Relaxed surfaces of CsTi3W6Si18N36 (P-6m2)

Miller indices refer to the conventional cell with roughly a = 8.7 Å, c = 13.0 Å. A slab's termination, or an adsorbate's site, needn't be the most stable one. Unless it was free, the lattice is the bulk crystal's, which may come from another functional.

A (0001) slab (2 Cs, 72 N, 36 Si, 6 Ti and 12 W atoms), relaxed in RPBE:
128
Lattice="8.8122 0 0 0.0001 15.2631 0 0 0 29.7986" pbc="T T F"
Cs 8.811 15.25 8.571
N 1.459 0.841 11.378
N 4.406 0.848 11.383
N 7.353 0.841 11.378
N 0 3.383 11.382
N 2.937 3.386 11.379
N 5.875 3.386 11.379
N 1.466 5.931 11.377
N 4.406 5.935 11.375
N 7.346 5.931 11.377
N 0 8.482 11.38
N 2.938 8.481 11.378
N 5.874 8.481 11.378
N 1.467 11.029 11.385
N 4.406 11.032 11.385
N 7.346 11.029 11.385
N 0 13.581 11.382
N 2.934 13.573 11.39
N 5.879 13.573 11.39
Si 2.942 1.701 11.928
Si 5.87 1.701 11.928
Si 1.47 4.242 11.915
Si 4.406 4.242 11.909
Si 7.342 4.242 11.915
Si 0 6.784 11.905
Si 2.937 6.783 11.902
Si 5.875 6.783 11.902
Si 1.469 9.326 11.91
Si 4.406 9.328 11.907
Si 7.343 9.326 11.91
Si 0 11.864 11.929
Si 2.938 11.869 11.925
Si 5.875 11.869 11.925
Si 4.406 14.417 11.934
Si 0 1.705 11.959
Si 1.476 14.411 11.965
Si 7.336 14.411 11.965
N 2.913 6.769 13.649
N 5.9 6.769 13.649
N 0 1.712 13.684
N 2.912 1.678 13.667
N 5.9 1.678 13.667
N 1.489 4.221 13.66
N 7.323 4.221 13.66
N 4.406 4.26 13.655
N 0 6.81 13.654
N 1.489 9.319 13.658
N 7.323 9.319 13.658
N 4.406 9.359 13.654
N 0 11.905 13.67
N 2.914 11.865 13.669
N 5.898 11.865 13.669
N 1.485 14.406 13.689
N 4.406 14.44 13.675
N 7.328 14.406 13.689
Ti 0 0 14.927
W 2.939 0.001 14.914
W 5.873 0.001 14.914
W 1.47 2.545 14.907
Ti 4.406 2.544 14.9
W 7.342 2.545 14.907
Ti 0 5.088 14.891
W 2.937 5.086 14.885
W 5.875 5.086 14.885
W 1.467 7.632 14.884
Ti 4.406 7.632 14.871
W 7.345 7.632 14.884
Ti 0 10.176 14.899
W 2.936 10.177 14.892
W 5.876 10.177 14.892
W 1.469 12.717 14.913
Ti 4.406 12.72 14.907
W 7.343 12.717 14.913
N 0 1.727 16.145
N 2.917 1.687 16.14
N 5.895 1.687 16.14
N 1.492 4.233 16.13
N 7.32 4.233 16.13
N 4.406 4.273 16.128
N 0 6.809 16.124
N 2.922 6.775 16.11
N 5.891 6.775 16.11
N 1.494 9.31 16.131
N 4.406 9.343 16.115
N 7.318 9.31 16.131
N 0 11.892 16.143
N 2.917 11.853 16.139
N 5.895 11.853 16.139
N 1.494 14.401 16.15
N 4.406 14.441 16.145
N 7.319 14.401 16.15
Si 2.93 6.78 17.834
Si 5.882 6.78 17.834
Si 4.406 9.337 17.839
Si 0 1.696 17.892
Si 2.937 1.694 17.888
Si 5.875 1.694 17.888
Si 1.468 4.237 17.874
Si 4.406 4.233 17.869
Si 7.344 4.237 17.874
Si 0 6.786 17.865
Si 1.464 9.332 17.871
Si 7.348 9.332 17.871
Si 0 11.873 17.89
Si 2.936 11.873 17.884
Si 5.877 11.873 17.884
Si 1.469 14.415 17.897
Si 4.406 14.415 17.893
Si 7.343 14.415 17.897
N 1.468 0.849 18.421
N 7.344 0.849 18.421
N 4.406 0.85 18.419
N 0 3.4 18.414
N 2.94 3.397 18.414
N 5.873 3.397 18.414
N 1.472 5.942 18.408
N 4.406 5.949 18.417
N 7.34 5.942 18.408
N 0 8.479 18.415
N 2.947 8.472 18.42
N 5.865 8.472 18.42
N 1.469 11.017 18.42
N 4.406 11.014 18.417
N 7.343 11.017 18.42
N 0 13.566 18.424
N 2.94 13.562 18.422
N 5.873 13.562 18.422
Cs 4.405 7.618 21.227

A (0001) slab with O added as an adsorbate (2 Cs, 72 N, 1 O, 36 Si, 6 Ti and 12 W atoms), relaxed in RPBE with the first 73 atoms held:
129
Lattice="8.8122 0 0 0.0001 15.2631 0 0 0 29.7986" pbc="T T F"
Cs 8.811 15.25 7.321
N 1.459 0.841 10.128
N 4.406 0.848 10.133
N 7.353 0.841 10.128
N 0 3.383 10.132
N 2.937 3.386 10.129
N 5.875 3.386 10.129
N 1.466 5.931 10.127
N 4.406 5.935 10.125
N 7.346 5.931 10.127
N 0 8.482 10.13
N 2.938 8.481 10.128
N 5.874 8.481 10.128
N 1.467 11.029 10.135
N 4.406 11.032 10.135
N 7.346 11.029 10.135
N 0 13.581 10.132
N 2.934 13.573 10.14
N 5.879 13.573 10.14
Si 0 1.705 10.709
Si 2.942 1.701 10.678
Si 5.87 1.701 10.678
Si 1.47 4.242 10.665
Si 4.406 4.242 10.659
Si 7.342 4.242 10.665
Si 0 6.784 10.655
Si 2.937 6.783 10.652
Si 5.875 6.783 10.652
Si 1.469 9.326 10.66
Si 4.406 9.328 10.657
Si 7.343 9.326 10.66
Si 0 11.864 10.679
Si 2.938 11.869 10.675
Si 5.875 11.869 10.675
Si 1.476 14.411 10.715
Si 4.406 14.417 10.684
Si 7.336 14.411 10.715
N 0 1.712 12.434
N 2.912 1.678 12.417
N 5.9 1.678 12.417
N 1.489 4.221 12.41
N 7.323 4.221 12.41
N 4.406 4.26 12.405
N 0 6.81 12.404
N 2.913 6.769 12.399
N 5.9 6.769 12.399
N 1.489 9.319 12.408
N 7.323 9.319 12.408
N 4.406 9.359 12.404
N 0 11.905 12.42
N 2.914 11.865 12.419
N 5.898 11.865 12.419
N 1.485 14.406 12.439
N 4.406 14.44 12.425
N 7.328 14.406 12.439
Ti 4.406 2.544 13.65
Ti 0 5.088 13.641
W 2.937 5.086 13.635
W 5.875 5.086 13.635
W 1.467 7.632 13.634
Ti 4.406 7.632 13.621
W 7.345 7.632 13.634
Ti 0 10.176 13.649
W 2.936 10.177 13.642
W 5.876 10.177 13.642
Ti 0 0 13.677
W 2.939 0.001 13.664
W 5.873 0.001 13.664
W 1.47 2.545 13.657
W 7.342 2.545 13.657
W 1.469 12.717 13.663
Ti 4.406 12.72 13.657
W 7.343 12.717 13.663
N 1.544 9.281 14.719
N 0 1.729 14.891
N 2.914 1.685 14.886
N 5.9 1.684 14.886
N 1.493 4.236 14.877
N 7.317 4.231 14.873
N 4.406 4.272 14.869
N 2.924 6.768 14.862
N 5.9 6.771 14.859
N 8.81 6.826 14.876
N 4.413 9.346 14.86
N 7.317 9.3 14.874
N 2.903 11.848 14.892
N 0.008 11.898 14.892
N 5.893 11.851 14.887
N 1.496 14.399 14.895
N 4.406 14.442 14.889
N 7.313 14.399 14.893
Si 0 1.7 16.646
Si 2.936 1.698 16.642
Si 5.874 1.697 16.642
Si 1.469 4.253 16.633
Si 4.404 4.25 16.624
Si 7.343 4.251 16.629
Si 0.013 6.827 16.642
Si 2.924 6.818 16.62
Si 5.877 6.789 16.614
Si 4.374 9.322 16.61
Si 7.37 9.32 16.643
Si 5.873 11.86 16.642
Si 4.401 14.407 16.645
Si 7.342 14.407 16.649
Si 0.019 11.844 16.661
Si 2.908 11.837 16.657
Si 1.469 14.407 16.652
N 2.939 3.399 17.149
N 5.872 3.399 17.146
N 1.47 5.949 17.145
N 4.403 5.948 17.137
N 7.347 5.946 17.134
N 5.865 8.484 17.134
N 1.467 0.848 17.161
N 4.405 0.848 17.157
N 7.343 0.847 17.159
N 0 3.403 17.151
N 2.957 8.473 17.197
N 8.797 8.482 17.219
N 1.461 11.03 17.225
N 4.4 11.011 17.16
N 7.343 11.015 17.156
N 2.938 13.555 17.155
N 5.87 13.558 17.161
N 8.809 13.562 17.155
Si 1.462 9.326 17.885
O 1.566 9.281 19.458
Cs 3.96 8.626 20.493

A (0001) slab (2 Cs, 72 N, 36 Si, 6 Ti and 12 W atoms), relaxed in RPBE with the first 73 atoms held:
128
Lattice="8.8122 0 0 0.0001 15.2631 0 0 0 29.7986" pbc="T T F"
Cs 8.811 15.25 7.321
N 1.459 0.841 10.128
N 4.406 0.848 10.133
N 7.353 0.841 10.128
N 0 3.383 10.132
N 2.937 3.386 10.129
N 5.875 3.386 10.129
N 1.466 5.931 10.127
N 4.406 5.935 10.125
N 7.346 5.931 10.127
N 0 8.482 10.13
N 2.938 8.481 10.128
N 5.874 8.481 10.128
N 1.467 11.029 10.135
N 4.406 11.032 10.135
N 7.346 11.029 10.135
N 0 13.581 10.132
N 2.934 13.573 10.14
N 5.879 13.573 10.14
Si 0 1.705 10.709
Si 2.942 1.701 10.678
Si 5.87 1.701 10.678
Si 1.47 4.242 10.665
Si 4.406 4.242 10.659
Si 7.342 4.242 10.665
Si 0 6.784 10.655
Si 2.937 6.783 10.652
Si 5.875 6.783 10.652
Si 1.469 9.326 10.66
Si 4.406 9.328 10.657
Si 7.343 9.326 10.66
Si 0 11.864 10.679
Si 2.938 11.869 10.675
Si 5.875 11.869 10.675
Si 1.476 14.411 10.715
Si 4.406 14.417 10.684
Si 7.336 14.411 10.715
N 0 1.712 12.434
N 2.912 1.678 12.417
N 5.9 1.678 12.417
N 1.489 4.221 12.41
N 7.323 4.221 12.41
N 4.406 4.26 12.405
N 0 6.81 12.404
N 2.913 6.769 12.399
N 5.9 6.769 12.399
N 1.489 9.319 12.408
N 7.323 9.319 12.408
N 4.406 9.359 12.404
N 0 11.905 12.42
N 2.914 11.865 12.419
N 5.898 11.865 12.419
N 1.485 14.406 12.439
N 4.406 14.44 12.425
N 7.328 14.406 12.439
Ti 4.406 2.544 13.65
Ti 0 5.088 13.641
W 2.937 5.086 13.635
W 5.875 5.086 13.635
W 1.467 7.632 13.634
Ti 4.406 7.632 13.621
W 7.345 7.632 13.634
Ti 0 10.176 13.649
W 2.936 10.177 13.642
W 5.876 10.177 13.642
Ti 0 0 13.677
W 2.939 0.001 13.664
W 5.873 0.001 13.664
W 1.47 2.545 13.657
W 7.342 2.545 13.657
W 1.469 12.717 13.663
Ti 4.406 12.72 13.657
W 7.343 12.717 13.663
N 0 1.726 14.895
N 2.916 1.687 14.89
N 5.897 1.687 14.89
N 1.494 4.232 14.88
N 7.32 4.232 14.88
N 4.406 4.271 14.878
N 0 6.807 14.873
N 2.922 6.774 14.86
N 5.892 6.774 14.86
N 1.495 9.31 14.881
N 4.406 9.341 14.863
N 7.318 9.31 14.881
N 0 11.891 14.893
N 2.918 11.854 14.889
N 5.895 11.854 14.889
N 1.495 14.401 14.9
N 4.407 14.44 14.895
N 7.319 14.401 14.9
Si 0.001 1.696 16.642
Si 2.938 1.694 16.638
Si 5.876 1.694 16.638
Si 1.469 4.236 16.624
Si 4.407 4.232 16.62
Si 7.344 4.236 16.624
Si 0 6.784 16.614
Si 2.931 6.778 16.585
Si 5.882 6.778 16.584
Si 1.465 9.331 16.62
Si 4.407 9.337 16.585
Si 7.349 9.332 16.62
Si 0.001 11.874 16.639
Si 2.936 11.873 16.634
Si 5.877 11.873 16.633
Si 1.47 14.415 16.647
Si 4.407 14.415 16.643
Si 7.344 14.415 16.647
N 1.469 0.849 17.171
N 7.345 0.849 17.171
N 4.407 0.85 17.168
N 0.001 3.399 17.163
N 2.94 3.396 17.164
N 5.873 3.396 17.163
N 1.473 5.94 17.157
N 4.407 5.948 17.167
N 7.34 5.94 17.158
N 0 8.478 17.164
N 2.948 8.472 17.168
N 5.865 8.472 17.168
N 1.47 11.018 17.17
N 4.407 11.013 17.166
N 7.344 11.017 17.17
N 0.001 13.566 17.174
N 2.941 13.563 17.172
N 5.873 13.562 17.172
Cs 4.414 7.707 19.972
